Relaxed surfaces of MgHf3N4 (Pm-3m)

Miller indices refer to the conventional cell with roughly a = 4.5 Å. A slab's termination, or an adsorbate's site, needn't be the most stable one. Unless it was free, the lattice is the bulk crystal's, which may come from another functional.

A (100) slab (9 Hf, 3 Mg and 12 N atoms), relaxed in r2SCAN with the first 8 atoms held:
24
Lattice="4.4859 0 0 0 4.4859 0 0 0 26.2149" pbc="T T F"
N 0 0 11.986
Hf 2.243 0 11.986
Hf 0 2.243 11.986
N 2.243 2.243 11.986
Mg 0 0 14.229
N 2.243 0 14.229
N 0 2.243 14.229
Hf 2.243 2.243 14.229
N 2.243 2.243 7.398
N 0 0 7.506
Hf 2.243 0 7.62
Hf 0 2.243 7.62
N 2.243 0 9.738
N 0 2.243 9.738
Hf 2.243 2.243 9.729
Mg 0 0 9.771
N 0 0 16.436
Hf 2.243 0 16.481
Hf 0 2.243 16.481
N 2.243 2.243 16.515
Hf 2.243 2.243 18.642
Mg 0 0 18.733
N 2.243 0 18.709
N 0 2.243 18.709
